Relaxed structures from a DFT study of interstitial H in amorphous In-Ga-Zn oxide (In:Ga:Zn = 1:1:2)

They can include metastable forms and reference structures, such as a clean host or a free molecule. Learned potentials proposed many of the starting structures, and made any amorphous part.

A periodic cell (Ga18HIn18O90Zn36, charge +1), relaxed in r2SCAN:
163
Lattice="12.801 0 0 0 12.801 0 0 0 12.801" pbc="T T T"
In 4 8.338 0.043
O 1.998 3.583 0.12
O 10.543 6.309 0.087
Zn 1.333 7.27 0.242
O 3.686 0.316 0.403
O 8.616 11.613 0.435
O 8.849 2.119 0.458
O 6.141 2.468 0.644
Zn 3.51 4.699 0.558
O 10.282 8.96 0.594
O 5.442 10.489 0.726
O 2.198 9.168 0.772
Zn 0.565 2.563 0.923
O 7.581 4.987 0.927
H 4.733 11.067 1.07
O 11.055 0.282 1.212
Zn 11.72 5.256 1.195
O 0.193 11.018 1.34
Zn 5.172 1.038 1.431
Ga 7.655 3.217 1.454
O 11.793 3.452 1.498
O 0.402 6.419 1.599
Zn 9.588 7.406 1.632
O 7.652 7.793 1.727
Zn 11.353 9.964 1.742
Ga 2.652 0.484 1.938
O 0.912 0.915 1.89
O 4.884 7.955 1.927
In 10.377 2.07 1.986
O 4.686 4.723 2.118
In 6.271 6.162 2.295
Zn 6.367 9.459 2.268
Zn 8.921 11.678 2.313
O 3.075 11.553 2.543
Ga 12.36 12.532 2.514
O 3.689 1.857 2.614
In 1.597 10.048 2.715
O 8.924 3.287 2.823
O 10.668 6.355 2.883
O 5.669 12.676 2.954
Ga 12.421 7.054 3.128
O 12.471 8.913 3.07
O 7.824 10.332 3.174
O 10.749 11.328 3.167
Ga 4.437 3.335 3.324
O 8.46 0.457 3.476
O 11.478 1.162 3.681
Ga 4.231 8.294 3.675
Ga 4.42 11.57 3.842
O 6.169 2.699 3.913
O 7.602 5.517 3.923
O 5.174 9.877 3.93
O 2.476 8.626 4.009
O 0.547 11.604 4.004
Ga 6.738 0.886 4.068
In 9.674 4.818 4.055
O 5.145 6.811 4.247
O 11.623 3.961 4.608
O 0.384 6.455 4.649
In 11.861 10.177 4.721
In 10.065 0.076 4.786
O 3.509 4.018 4.788
Ga 8.187 9.78 4.798
Ga 12.34 2.303 4.864
O 9.961 9.168 4.873
O 1.298 1.775 5.044
Zn 7.008 3.934 5.171
Zn 6.796 6.681 5.248
O 3.452 12.13 5.291
Zn 1.575 12.595 5.404
Zn 4.28 5.586 5.6
O 6.195 0.304 5.766
O 8.805 3.674 5.834
O 10.168 6.165 5.801
In 1.545 7.735 5.778
O 7.716 8.222 5.822
Ga 2.418 2.994 5.879
In 12.278 5.273 6.119
Ga 9.612 7.839 6.063
O 11.035 11.55 6.096
O 0.17 9.216 6.193
O 8.961 0.633 6.424
O 11.558 1.717 6.457
O 6.098 5.271 6.472
O 3.292 6.938 6.49
O 7.964 10.697 6.479
Zn 4.369 0.34 6.599
O 1.166 3.954 6.89
Ga 7.481 12.517 6.903
O 3.634 2.159 6.965
Zn 9.726 2.34 6.957
Zn 9.376 4.962 7.165
Zn 9.877 10.517 7.305
Zn 6.857 9.306 7.414
O 1.002 12.256 7.406
O 0.388 6.648 7.479
Zn 11.847 12.794 7.481
Zn 0.882 10.369 7.551
O 11.164 4.337 7.725
O 10.076 8.549 7.702
Zn 12.591 2.85 7.911
Zn 3.752 7.885 8.038
Zn 6.566 5.98 8.224
Zn 11.944 7.907 8.214
O 2.458 9.445 8.264
O 5.138 9.362 8.331
Zn 1.529 5.216 8.492
O 4.35 12.723 8.486
O 8.397 5.447 8.695
O 7.303 7.972 8.741
O 7.444 12.422 8.707
O 10.525 11.619 8.768
O 9.45 2.133 8.903
O 12.385 1.211 9.029
In 3.809 2.217 8.986
O 12.664 9.519 9.105
Zn 9.167 0.186 9.342
In 3.768 10.812 9.257
Zn 1.161 0.067 9.378
O 2.527 6.705 9.387
Zn 8.552 3.677 9.6
Zn 11.425 5.112 9.568
O 5.231 6.333 9.617
In 9.143 7.541 9.556
O 0.218 4.015 9.653
O 2.951 4.091 9.663
Zn 5.987 0.212 9.815
O 11.14 6.953 9.851
In 1.658 8.483 10
Ga 11.324 10.47 9.983
O 5.449 2.057 10.209
In 5.79 8.472 10.191
O 2.421 1.314 10.266
In 11.111 2.212 10.418
Ga 3.655 5.642 10.54
O 1.998 11.425 10.601
O 10.054 9.287 10.656
O 10.224 4.071 10.779
O 3.674 9.019 10.801
O 4.917 11.612 10.857
In 1.478 3.061 11.013
O 9.959 0.522 11.144
O 7.389 4.007 11.106
Zn 6.365 5.755 11.286
O 8.193 6.809 11.317
O 12.071 11.266 11.439
Zn 3.322 12.753 11.428
O 7.224 9.726 11.481
O 6.975 0.154 11.684
Ga 5.886 3.035 11.682
O 0.385 8.384 11.685
O 4.773 4.546 11.772
Zn 11.216 7.846 11.768
O 12.634 1.863 11.853
Ga 6.328 11.262 12.037
O 5.718 7.47 12.065
In 9.043 5.064 12.183
Zn 9.211 10.129 12.184
Zn 11.719 0.139 12.255
O 2.963 6.43 12.271
In 0.999 10.437 12.271
Ga 8.614 0.499 12.422
Zn 7.465 8.08 12.652

A periodic cell (Ga18HIn18O90Zn36, charge +1), relaxed in HSE06:
163
Lattice="12.801 0 0 0 12.801 0 0 0 12.801" pbc="T T T"
In 3.992 8.316 0.034
O 1.995 3.582 0.098
O 10.533 6.294 0.081
Zn 1.334 7.279 0.243
O 3.688 0.312 0.416
O 8.649 11.614 0.447
O 8.867 2.096 0.464
O 6.165 2.457 0.64
Zn 3.511 4.688 0.552
O 10.283 8.951 0.597
O 5.472 10.509 0.734
O 2.204 9.174 0.758
Zn 0.57 2.56 0.914
O 7.601 4.974 0.921
H 4.76 11.084 1.062
O 11.083 0.297 1.215
Zn 11.72 5.261 1.199
O 0.198 11.012 1.332
Zn 5.165 1.052 1.442
Ga 7.684 3.208 1.435
O 11.803 3.455 1.493
O 0.39 6.438 1.596
Zn 9.58 7.392 1.623
O 7.638 7.768 1.717
Zn 11.347 9.973 1.746
Ga 2.655 0.49 1.945
O 0.919 0.917 1.892
O 4.879 7.948 1.906
In 10.401 2.078 1.975
O 4.694 4.717 2.122
In 6.277 6.146 2.29
Zn 6.354 9.453 2.272
Zn 8.884 11.669 2.335
Ga 12.367 12.537 2.513
O 3.682 1.876 2.608
O 3.051 11.563 2.562
In 1.589 10.05 2.701
O 8.941 3.276 2.814
O 10.661 6.345 2.882
O 5.644 12.686 2.979
Ga 12.406 7.061 3.123
O 12.459 8.918 3.074
O 7.819 10.297 3.191
O 10.739 11.332 3.165
Ga 4.437 3.337 3.339
O 8.432 0.431 3.509
Ga 4.218 8.288 3.646
O 11.468 1.168 3.686
Ga 4.4 11.568 3.85
O 6.151 2.691 3.95
O 7.603 5.506 3.915
O 5.143 9.874 3.915
O 2.463 8.614 3.965
O 0.538 11.61 3.991
Ga 6.718 0.882 4.092
In 9.671 4.807 4.055
O 5.144 6.818 4.224
O 11.617 3.963 4.619
O 0.367 6.457 4.64
In 11.864 10.192 4.713
In 10.064 0.073 4.774
O 3.51 4.017 4.803
Ga 8.197 9.775 4.816
Ga 12.332 2.306 4.869
O 9.97 9.184 4.907
O 1.29 1.785 5.056
Zn 7.006 3.938 5.182
Zn 6.795 6.685 5.223
O 3.45 12.135 5.303
Zn 1.572 12.599 5.402
Zn 4.273 5.609 5.591
In 1.53 7.738 5.739
O 6.196 0.309 5.794
O 8.805 3.675 5.837
O 10.165 6.17 5.79
O 7.724 8.214 5.824
Ga 2.414 2.997 5.891
In 12.278 5.277 6.115
Ga 9.616 7.837 6.071
O 11.039 11.56 6.08
O 0.215 9.251 6.152
O 8.971 0.618 6.415
O 11.558 1.728 6.461
O 6.09 5.293 6.463
O 3.28 6.98 6.457
O 7.963 10.692 6.487
Zn 4.367 0.342 6.618
O 1.163 3.966 6.885
Ga 7.492 12.514 6.905
O 3.615 2.161 6.992
Zn 9.719 2.327 6.951
Zn 9.39 4.966 7.157
Zn 9.897 10.515 7.291
Zn 6.861 9.302 7.425
O 0.991 12.251 7.419
Zn 11.851 0.005 7.479
O 0.378 6.66 7.457
Zn 0.888 10.359 7.558
O 11.172 4.355 7.724
O 10.076 8.54 7.708
Zn 12.584 2.869 7.913
Zn 3.727 7.916 8.014
Zn 6.569 5.971 8.222
Zn 11.935 7.885 8.246
O 5.139 9.359 8.344
O 2.466 9.472 8.3
Zn 1.517 5.23 8.492
O 4.341 12.715 8.504
O 8.397 5.438 8.685
O 7.45 12.433 8.705
O 7.305 7.973 8.753
O 10.54 11.609 8.765
O 9.455 2.131 8.902
O 12.387 1.235 9.034
In 3.812 2.228 9.002
O 12.67 9.501 9.107
Zn 9.178 0.179 9.338
In 3.78 10.816 9.28
Zn 1.172 0.08 9.372
O 2.53 6.717 9.381
Zn 8.553 3.675 9.598
Zn 11.412 5.098 9.581
O 5.234 6.319 9.617
In 9.137 7.55 9.563
O 0.234 4.046 9.658
O 2.955 4.093 9.668
Zn 5.991 0.212 9.818
O 11.116 6.941 9.861
In 1.678 8.487 10.01
Ga 11.334 10.461 9.981
O 5.446 2.058 10.216
In 5.782 8.455 10.185
O 2.423 1.329 10.268
In 11.102 2.199 10.419
Ga 3.655 5.642 10.533
O 2.006 11.43 10.627
O 10.06 9.288 10.652
O 10.221 4.051 10.788
O 3.681 9.015 10.809
O 4.922 11.614 10.865
In 1.468 3.066 11.002
O 9.965 0.519 11.143
O 7.391 4.001 11.107
Zn 6.36 5.746 11.273
O 8.189 6.8 11.309
O 12.082 11.262 11.43
Zn 3.324 12.761 11.438
O 7.227 9.714 11.486
O 7.001 0.127 11.677
Ga 5.891 3.037 11.685
O 0.396 8.389 11.674
O 12.63 1.87 11.836
O 4.775 4.54 11.771
Zn 11.212 7.846 11.773
O 5.705 7.465 12.045
Ga 6.335 11.25 12.028
In 9.039 5.069 12.166
Zn 9.214 10.121 12.189
Zn 11.726 0.136 12.251
O 2.961 6.428 12.262
In 0.998 10.435 12.268
Ga 8.627 0.484 12.425
Zn 7.444 8.062 12.645

A periodic cell (Ga18HIn18O90Zn36, charge -1), relaxed in r2SCAN:
163
Lattice="12.801 0 0 0 12.801 0 0 0 12.801" pbc="T T T"
O 1.983 3.644 0.099
O 10.656 6.264 0.077
In 4.107 8.552 0.086
O 9.251 3.112 0.218
O 3.645 0.529 0.342
Zn 1.437 7.311 0.271
O 8.682 11.368 0.491
O 6.278 2.445 0.561
Zn 3.502 4.757 0.582
O 10.361 8.885 0.583
O 5.472 10.195 0.633
O 7.356 5.144 0.846
O 2.197 9.214 0.792
Zn 0.615 2.593 0.943
O 11.022 0.378 1.2
H 8.381 1.052 1.158
Zn 11.814 5.253 1.2
Ga 7.734 3.376 1.3
O 0.136 11.05 1.343
Zn 5.199 1.074 1.388
O 0.442 6.487 1.616
Zn 9.581 7.373 1.599
O 11.974 3.511 1.749
O 7.66 7.814 1.732
In 10.386 2.229 1.835
Zn 11.298 9.986 1.756
Ga 2.648 0.532 1.9
O 0.894 0.924 1.874
O 4.804 7.847 1.963
O 4.658 4.709 2.157
Zn 6.357 9.544 2.215
In 6.214 6.21 2.355
Zn 8.864 11.695 2.363
O 2.989 11.617 2.533
Ga 12.308 12.581 2.511
O 3.696 1.873 2.615
In 1.563 10.08 2.721
O 8.826 3.239 2.827
O 10.658 6.346 2.883
O 5.651 12.711 2.932
Ga 12.403 7.082 3.127
O 12.447 8.943 3.087
O 7.798 10.322 3.214
O 10.735 11.36 3.16
Ga 4.421 3.335 3.367
O 8.393 0.37 3.613
O 11.425 1.205 3.652
Ga 4.208 8.312 3.676
Ga 4.383 11.589 3.757
O 7.577 5.514 3.945
O 5.135 9.904 3.874
In 9.643 4.796 4.044
O 2.458 8.67 4.045
O 0.506 11.637 4.013
Ga 6.686 0.882 4.112
O 6.087 2.676 4.055
O 5.12 6.855 4.339
O 11.583 3.97 4.625
O 0.375 6.488 4.649
In 11.842 10.205 4.733
In 10.06 0.128 4.819
Ga 12.311 2.314 4.835
O 3.475 4.028 4.815
Ga 8.179 9.781 4.825
O 9.958 9.177 4.884
O 1.271 1.786 5.027
Zn 6.987 3.923 5.215
O 3.438 12.134 5.249
Zn 6.79 6.668 5.301
Zn 1.568 12.61 5.381
Zn 4.263 5.584 5.644
O 6.169 0.275 5.813
O 8.798 3.658 5.837
O 10.151 6.172 5.791
In 1.542 7.752 5.81
O 7.718 8.217 5.839
Ga 2.398 2.982 5.888
In 12.271 5.285 6.1
Ga 9.611 7.847 6.078
O 11.011 11.562 6.116
O 0.163 9.241 6.204
O 11.548 1.703 6.442
O 8.96 0.634 6.484
O 6.084 5.253 6.507
O 7.965 10.693 6.507
Zn 4.341 0.284 6.61
O 3.214 6.856 6.575
O 1.149 3.949 6.882
Ga 7.478 12.513 6.932
O 3.587 2.111 6.973
Zn 9.724 2.342 7
Zn 9.373 4.966 7.149
Zn 9.858 10.532 7.336
Zn 6.867 9.299 7.445
O 0.987 12.262 7.416
O 0.35 6.652 7.468
Zn 11.822 12.792 7.505
Zn 0.926 10.371 7.559
O 11.16 4.309 7.672
O 10.075 8.564 7.71
Zn 12.579 2.829 7.916
Zn 3.789 7.7 8.165
Zn 11.947 7.947 8.205
O 2.47 9.366 8.249
Zn 6.544 5.962 8.292
O 5.163 9.355 8.337
Zn 1.543 5.194 8.473
O 4.315 12.681 8.497
O 8.384 5.447 8.664
O 7.331 7.928 8.731
O 7.423 12.383 8.733
O 10.488 11.635 8.809
O 9.396 2.095 8.933
In 3.794 2.162 8.996
O 12.333 1.202 9.061
O 12.678 9.55 9.107
In 3.777 10.746 9.251
Zn 1.131 0.051 9.394
O 5.017 6.466 9.409
Zn 9.103 0.169 9.452
Zn 11.507 5.15 9.463
O 2.374 6.637 9.499
Zn 8.523 3.689 9.572
O 0.256 3.998 9.601
In 9.152 7.505 9.592
O 2.999 4.063 9.67
O 11.177 6.964 9.828
Zn 5.981 0.123 9.878
In 1.656 8.49 10.022
Ga 11.33 10.48 9.988
O 5.447 1.98 10.204
In 5.814 8.403 10.175
O 2.383 1.293 10.276
In 11.036 2.225 10.45
O 10.265 4.137 10.563
Ga 3.66 5.66 10.571
O 10.108 9.253 10.637
O 1.978 11.397 10.605
O 3.67 8.999 10.786
O 4.874 11.562 10.872
In 1.479 3.068 11.002
O 7.344 4.045 11.039
O 9.853 0.564 11.266
O 7.264 9.653 11.34
O 8.284 6.798 11.396
O 12.072 11.322 11.422
Zn 3.309 12.691 11.445
Ga 5.894 3.023 11.616
O 0.405 8.408 11.712
O 6.992 12.761 11.71
O 4.766 4.53 11.772
Zn 6.438 5.67 11.846
Zn 11.277 7.808 11.778
O 12.58 1.934 11.877
O 5.71 7.436 12.046
In 9.192 5.004 12.131
Ga 6.265 11.094 12.067
Zn 9.229 10 12.155
Zn 11.694 0.174 12.256
O 3.026 6.46 12.308
In 0.969 10.451 12.294
Ga 8.561 0.304 12.597
Zn 7.44 8.122 12.661

A periodic cell (Ga18HIn18O90Zn36, charge -1), relaxed in HSE06:
163
Lattice="12.801 0 0 0 12.801 0 0 0 12.801" pbc="T T T"
O 1.976 3.635 0.082
O 10.642 6.249 0.077
In 4.113 8.556 0.083
O 9.249 3.122 0.224
Zn 1.445 7.32 0.275
O 3.643 0.514 0.355
O 8.72 11.375 0.495
O 6.285 2.439 0.56
Zn 3.497 4.747 0.571
O 10.358 8.878 0.587
O 5.485 10.178 0.624
O 2.205 9.223 0.781
Zn 0.607 2.585 0.934
O 7.341 5.137 0.852
O 11.04 0.398 1.204
H 8.401 1.059 1.155
Zn 11.816 5.261 1.209
Ga 7.737 3.375 1.297
O 0.141 11.047 1.335
Zn 5.191 1.079 1.396
O 0.433 6.504 1.614
Zn 9.574 7.362 1.593
O 11.965 3.508 1.73
O 7.647 7.801 1.73
In 10.387 2.236 1.826
Zn 11.299 9.992 1.754
Ga 2.649 0.532 1.907
O 0.9 0.924 1.877
O 4.798 7.833 1.947
O 4.649 4.705 2.164
Zn 6.354 9.534 2.222
In 6.205 6.2 2.352
Zn 8.844 11.688 2.373
Ga 12.31 12.588 2.512
O 3.691 1.88 2.614
O 2.976 11.621 2.551
In 1.559 10.083 2.708
O 8.84 3.246 2.819
O 10.655 6.343 2.885
O 5.635 12.716 2.953
Ga 12.394 7.09 3.124
O 12.44 8.949 3.09
O 7.795 10.307 3.232
O 10.732 11.366 3.159
Ga 4.417 3.334 3.375
O 8.377 0.362 3.627
O 11.42 1.206 3.662
Ga 4.198 8.306 3.653
Ga 4.373 11.586 3.766
O 7.579 5.511 3.936
O 5.113 9.898 3.859
In 9.643 4.793 4.046
O 2.448 8.659 4.007
O 0.502 11.641 4
Ga 6.675 0.88 4.126
O 6.079 2.674 4.067
O 5.121 6.859 4.318
O 11.582 3.974 4.631
O 0.362 6.49 4.643
In 11.85 10.218 4.726
In 10.057 0.121 4.803
Ga 12.305 2.317 4.84
O 3.481 4.023 4.83
Ga 8.19 9.781 4.84
O 9.967 9.193 4.913
O 1.265 1.795 5.04
Zn 6.987 3.931 5.215
Zn 6.79 6.675 5.278
O 3.441 12.138 5.26
Zn 1.569 12.613 5.374
Zn 4.258 5.604 5.636
O 6.174 0.286 5.832
O 8.798 3.663 5.838
O 10.149 6.179 5.782
In 1.533 7.753 5.777
O 7.727 8.215 5.84
Ga 2.396 2.985 5.899
In 12.272 5.288 6.095
Ga 9.617 7.848 6.083
O 11.015 11.571 6.099
O 0.208 9.272 6.166
O 11.55 1.715 6.447
O 8.968 0.622 6.468
O 6.081 5.272 6.497
O 3.215 6.904 6.543
O 7.966 10.69 6.514
Zn 4.342 0.29 6.626
O 1.148 3.961 6.878
Ga 7.488 12.513 6.931
O 3.572 2.115 6.997
Zn 9.719 2.332 6.989
Zn 9.382 4.973 7.142
Zn 9.88 10.528 7.322
O 0.342 6.661 7.448
O 0.98 12.253 7.429
Zn 11.83 0.001 7.496
Zn 6.875 9.293 7.457
Zn 0.935 10.357 7.569
O 11.167 4.328 7.669
O 10.08 8.556 7.712
Zn 12.573 2.845 7.915
Zn 3.774 7.711 8.16
Zn 11.94 7.925 8.237
Zn 6.543 5.956 8.289
O 2.483 9.388 8.287
O 5.173 9.354 8.355
Zn 1.53 5.206 8.477
O 4.309 12.672 8.511
O 8.383 5.438 8.657
O 7.338 7.925 8.747
O 7.43 12.402 8.728
O 10.504 11.623 8.805
O 9.404 2.095 8.926
In 3.795 2.178 9.008
O 12.335 1.219 9.06
O 12.683 9.532 9.112
In 3.792 10.747 9.267
Zn 1.141 0.062 9.389
Zn 9.121 0.166 9.438
O 5.013 6.466 9.402
Zn 11.492 5.134 9.474
O 2.377 6.652 9.491
Zn 8.526 3.687 9.573
O 0.264 4.015 9.605
In 9.145 7.502 9.607
O 2.998 4.068 9.678
O 11.153 6.949 9.838
Zn 5.984 0.126 9.878
In 1.677 8.496 10.037
Ga 11.338 10.468 9.986
O 5.44 1.983 10.208
In 5.811 8.389 10.172
O 2.385 1.309 10.271
In 11.034 2.212 10.445
O 10.264 4.114 10.575
Ga 3.659 5.664 10.568
O 10.11 9.249 10.634
O 1.981 11.402 10.632
O 3.679 8.999 10.797
O 4.879 11.563 10.875
In 1.47 3.07 10.995
O 7.347 4.032 11.043
O 9.856 0.568 11.261
O 7.266 9.637 11.347
O 8.283 6.779 11.398
O 12.072 11.312 11.42
Zn 3.311 12.701 11.447
Ga 5.897 3.021 11.618
O 0.414 8.413 11.706
O 7.002 12.737 11.713
O 4.768 4.524 11.767
Zn 11.274 7.804 11.787
O 12.579 1.93 11.857
Zn 6.436 5.657 11.854
O 5.695 7.427 12.027
In 9.19 4.994 12.126
Ga 6.265 11.079 12.056
Zn 9.23 9.991 12.157
Zn 11.69 0.169 12.254
O 3.021 6.453 12.296
In 0.966 10.449 12.292
Ga 8.568 0.295 12.591
Zn 7.417 8.098 12.659

A periodic cell (Ga18HIn18O90Zn36, charge +1), relaxed in r2SCAN:
163
Lattice="12.801 0 0 0 12.801 0 0 0 12.801" pbc="T T T"
O 2.024 3.568 0.128
O 10.532 6.324 0.079
In 4.103 8.591 0.087
Zn 1.407 7.314 0.258
O 8.662 11.602 0.432
O 3.693 0.04 0.478
O 8.799 2.086 0.494
O 6.098 2.477 0.643
Zn 3.495 4.773 0.558
O 10.297 8.971 0.591
O 5.364 10.386 0.661
H 3.972 11.92 0.697
O 2.204 9.22 0.801
Zn 0.545 2.563 0.899
O 7.545 4.98 0.91
O 11.049 0.3 1.234
Zn 11.727 5.277 1.166
O 0.18 11.039 1.372
Zn 5.23 1.028 1.468
Ga 7.633 3.22 1.456
O 11.778 3.469 1.471
O 0.395 6.46 1.572
Zn 9.581 7.419 1.613
O 7.661 7.798 1.697
Zn 11.339 9.974 1.756
O 0.901 0.942 1.928
In 10.362 2.09 1.983
O 4.879 7.932 1.972
Ga 2.607 0.513 2.146
O 4.685 4.763 2.119
Zn 6.309 9.6 2.193
In 6.274 6.205 2.269
Zn 8.921 11.683 2.309
O 3.707 1.914 2.479
Ga 12.335 12.544 2.533
O 3.022 11.591 2.646
In 1.571 10.048 2.749
O 8.911 3.311 2.819
O 10.661 6.366 2.873
O 5.649 12.697 2.986
Ga 12.413 7.056 3.115
O 12.466 8.921 3.087
O 7.802 10.347 3.157
O 10.737 11.338 3.182
Ga 4.447 3.367 3.301
O 8.448 0.462 3.478
O 11.46 1.178 3.691
Ga 4.242 8.32 3.689
O 6.16 2.705 3.895
O 7.564 5.537 3.912
Ga 4.427 11.568 3.882
In 9.66 4.841 4.043
O 5.186 9.898 3.961
O 0.526 11.62 4.028
Ga 6.745 0.898 4.092
O 2.492 8.664 4.08
O 5.067 6.847 4.372
O 11.618 3.969 4.593
O 0.388 6.447 4.629
In 11.839 10.187 4.735
In 10.051 0.08 4.788
O 3.504 3.995 4.769
Ga 8.155 9.79 4.782
Ga 12.338 2.314 4.863
O 9.936 9.192 4.873
O 1.304 1.778 5.021
Zn 7.005 3.943 5.163
Zn 6.771 6.684 5.257
O 3.458 12.195 5.301
Zn 1.561 12.583 5.448
Zn 4.263 5.556 5.635
O 6.199 0.33 5.787
O 8.805 3.69 5.819
O 10.15 6.181 5.783
In 1.524 7.731 5.777
O 7.701 8.23 5.808
Ga 2.414 2.986 5.874
In 12.254 5.281 6.107
Ga 9.596 7.854 6.058
O 11.02 11.565 6.11
O 0.163 9.227 6.188
O 8.96 0.664 6.419
O 11.588 1.748 6.474
O 6.09 5.255 6.482
O 7.946 10.713 6.476
Zn 4.379 0.368 6.629
O 3.099 6.668 6.693
O 1.186 3.974 6.894
Ga 7.491 12.539 6.921
O 3.638 2.191 6.982
Zn 9.747 2.366 6.957
Zn 9.37 4.975 7.161
Zn 9.853 10.52 7.31
O 0.36 6.675 7.445
Zn 6.854 9.298 7.398
O 1.012 12.256 7.401
Zn 0.872 10.375 7.546
Zn 11.846 12.793 7.481
O 11.166 4.366 7.71
O 10.066 8.551 7.699
Zn 12.6 2.856 7.935
Zn 3.743 7.873 8.041
Zn 1.836 5.42 8.152
Zn 6.564 5.972 8.235
Zn 11.934 7.917 8.229
O 2.454 9.445 8.237
O 5.122 9.335 8.287
O 4.342 12.731 8.501
O 8.396 5.449 8.693
O 7.298 7.962 8.72
O 7.456 12.477 8.725
O 10.492 11.607 8.778
O 9.486 2.163 8.897
O 12.364 1.138 9.032
In 3.784 2.262 9.002
O 12.663 9.534 9.107
In 3.777 10.806 9.227
Zn 9.2 0.232 9.343
Zn 1.121 0.056 9.431
O 2.517 6.77 9.421
Zn 8.562 3.68 9.613
O 2.877 4.151 9.622
Zn 11.434 5.12 9.567
O 5.201 6.338 9.603
In 9.136 7.536 9.559
O 12.789 3.77 9.76
O 11.146 6.952 9.848
Zn 5.999 0.206 9.854
In 1.662 8.546 10.025
Ga 11.307 10.469 9.984
In 5.788 8.46 10.174
O 2.422 1.335 10.301
O 5.376 2.023 10.271
In 11.173 2.267 10.434
Ga 3.613 5.688 10.57
O 1.97 11.43 10.618
O 10.06 9.264 10.652
O 10.183 4.095 10.799
O 3.683 9.07 10.78
O 4.891 11.621 10.853
In 1.468 3.098 11.02
O 7.351 4.017 11.086
O 9.939 0.578 11.156
Zn 6.33 5.774 11.294
O 8.16 6.82 11.308
Zn 3.341 12.768 11.344
O 7.246 9.727 11.397
O 12.024 11.258 11.459
Ga 5.862 3.062 11.683
O 0.392 8.413 11.707
O 6.916 0.108 11.756
O 4.736 4.554 11.757
Zn 11.23 7.853 11.774
O 12.668 1.803 11.892
O 5.687 7.49 12.065
Ga 6.275 11.187 12.077
In 9.015 5.092 12.182
Zn 9.21 10.119 12.168
Zn 11.664 0.139 12.258
O 2.983 6.469 12.278
In 0.955 10.458 12.299
Ga 8.581 0.481 12.419
Zn 7.434 8.125 12.636
